Relaxed crystal structures

Ti3V5O16 (Cm), relaxed in r2SCAN+U:
{"group": "Cm", "cell": {"a": 10.065, "b": 5.903, "c": 8.844, "beta": 90.06}, "sites": [["Ti", "2a", 0, 0, 0], ["Ti", "4b", 0.0727, 0.2489, 0.4904], ["V", "2a", 0.3281, 0, 0.4883], ["V", "2a", 0.4974, 0, 0.2101], ["V", "2a", 0.8193, 0, 0.7108], ["V", "4b", 0.2522, 0.2495, 0.9837], ["O", "2a", 0.1586, 0, 0.3869], ["O", "2a", 0.1657, 0, 0.8862], ["O", "2a", 0.3439, 0, 0.095], ["O", "2a", 0.4938, 0, 0.603], ["O", "2a", 0.6345, 0, 0.3569], ["O", "2a", 0.6857, 0, 0.8599], ["O", "2a", 0.8321, 0, 0.1004], ["O", "2a", 0.989, 0, 0.5984], ["O", "4b", 0.0855, 0.2564, 0.0951], ["O", "4b", 0.2491, 0.2583, 0.5955], ["O", "4b", 0.398, 0.2876, 0.8613], ["O", "4b", 0.4197, 0.2086, 0.3596]]}

NaNd3MnTi3O12 (P1), relaxed in r2SCAN+U:
{"group": "P1", "cell": {"a": 5.455, "b": 5.618, "c": 7.816, "alpha": 89.88, "beta": 89.87, "gamma": 89.84}, "sites": [["Na", "1a", 0.0028, -0.0099, -0.0074], ["Nd", "1a", 0.0156, 0.0691, 0.5097], ["Nd", "1a", 0.4935, 0.5659, 0.5052], ["Nd", "1a", 0.5199, 0.4588, 0.9923], ["Mn", "1a", 0.5063, 0.0113, 0.7577], ["Ti", "1a", 0.0114, 0.53, 0.2497], ["Ti", "1a", 0.0044, 0.5224, 0.7614], ["Ti", "1a", 0.5215, 0.015, 0.2398], ["O", "1a", 0.0856, 0.5428, 0.0039], ["O", "1a", 0.2007, 0.7912, 0.6919], ["O", "1a", 0.2123, 0.7945, 0.3029], ["O", "1a", 0.2829, 0.3067, 0.296], ["O", "1a", 0.2868, 0.321, 0.7047], ["O", "1a", 0.4191, 0.0426, 0.0166], ["O", "1a", 0.5899, 0.9939, 0.4853], ["O", "1a", 0.7049, 0.6951, 0.7808], ["O", "1a", 0.7021, 0.7133, 0.2107], ["O", "1a", 0.7828, 0.2328, 0.2079], ["O", "1a", 0.8118, 0.2373, 0.7871], ["O", "1a", 0.9217, 0.4952, 0.4913]]}

La2MnTiO6 (P21/c), relaxed in r2SCAN+U:
{"group": "P2_1/n", "cell": {"a": 5.606, "b": 5.723, "c": 7.971, "beta": 90.11}, "sites": [["La", "4e", 0.9902, 0.5447, 0.2492], ["Mn", "2a", 0, 0, 0], ["Ti", "2d", 0, 0, 0.5], ["O", "4e", 0.6927, 0.7819, 0.0502], ["O", "4e", 0.7813, 0.3055, 0.0458], ["O", "4e", 0.0903, 0.9719, 0.2621]]}

Fe4Ti2O9 (P1), relaxed in r2SCAN+U:
{"group": "P1", "cell": {"a": 5.073, "b": 5.087, "c": 14.025, "alpha": 89.03, "beta": 89.88, "gamma": 60.19}, "sites": [["Fe", "1a", 0, 0, 0], ["Fe", "1a", 0.0003, 0.998, 0.2941], ["Fe", "1a", 0.3125, 0.341, 0.8347], ["Fe", "1a", 0.3263, 0.3338, 0.6312], ["Fe", "1a", 0.3399, 0.3353, 0.3369], ["Fe", "1a", 0.6444, 0.6871, 0.6781], ["Fe", "1a", 0.646, 0.6742, 0.9532], ["Fe", "1a", 0.9779, 0.0072, 0.7965], ["Ti", "1a", 0.3364, 0.3339, 0.1262], ["Ti", "1a", 0.6702, 0.6702, 0.4633], ["Ti", "1a", 0.6719, 0.6669, 0.1679], ["Ti", "1a", 0.9985, 0.0056, 0.505], ["O", "1a", 0.0008, 0.6559, 0.735], ["O", "1a", 0.0258, 0.3549, 0.2249], ["O", "1a", 0.2984, 0.6903, 0.8954], ["O", "1a", 0.3139, 0.0296, 0.7361], ["O", "1a", 0.3175, 0.9858, 0.4022], ["O", "1a", 0.3573, 0.6981, 0.5637], ["O", "1a", 0.3671, 0.6181, 0.2278], ["O", "1a", 0.381, 0.9848, 0.0692], ["O", "1a", 0.6251, 0.3427, 0.7318], ["O", "1a", 0.6414, 0.3892, 0.0675], ["O", "1a", 0.643, 0.0129, 0.225], ["O", "1a", 0.6698, 0.0061, 0.8967], ["O", "1a", 0.6937, 0.9573, 0.5629], ["O", "1a", 0.7115, 0.3224, 0.4067], ["O", "1a", 0.9635, 0.3532, 0.5628], ["O", "1a", 0.9824, 0.7112, 0.407], ["O", "1a", 0.9831, 0.3146, 0.8992], ["O", "1a", 0.9861, 0.6492, 0.0678]]}
